Computed properties of Y4ZnN4O (P-43m)

This crystal was derived from Y4ZnP4O (P-43m; itself a randomly generated crystal) by replacing P by N.

We optimised the atoms and lattice with plane-wave PBEsol in VASP, keeping the symmetry. For comparison we relaxed it with the machine-learned potential SevenNet-0.

Computing times, on virtual CPUs of a shared server
Method | k-points | One run
PBEsol (VASP) | 6×6×6 | 2.7 min on 1 CPU
SevenNet-0 | n/a | under 1 s on 1 CPU
One run is the wall time to compute the 10-atom cell from scratch, at fixed geometry with those k-points, plus any analysis of its bands, orbitals and charges, which differs between methods.

A machine-learned potential finds that this structure, once disturbed, distorts and gains at least 370 meV per atom.

The crystal is cubic (P-43m). Its primitive cell in JSON:
{"lattice_angstrom": [[-5.2467, 0.0, 0.0], [0.0, 0.0, 5.2467], [0.0, 5.2467, 0.0]], "species": ["O", "N", "N", "N", "N", "Zn", "Y", "Y", "Y", "Y"], "fractional": [[0.0, 0.0, 0.0], [0.2782, 0.2782, 0.7218], [0.7218, 0.2782, 0.2782], [0.7218, 0.7218, 0.7218], [0.2782, 0.7218, 0.2782], [0.5, 0.5, 0.5], [0.2283, 0.2283, 0.2283], [0.7717, 0.2283, 0.7717], [0.7717, 0.7717, 0.2283], [0.2283, 0.7717, 0.7717]]}

Property | Method and value
Band gap (eV) | PBEsol gives 0.33
Formation energy (eV/atom) | PBEsol gives −1.241, SevenNet-0 gives −1.092
Volume per atom (Å³) | PBEsol gives 14.44, SevenNet-0 gives 14.74
Harmonic-mean electron mass (m_e) | PBEsol gives 0.400

In PBEsol the gap is indirect; the valence edge is mainly N p; the conduction edge is mainly Y d.

At 0 K, SevenNet-0 finds it unstable, with imaginary vibration at the zone centre (down to 195i cm⁻¹).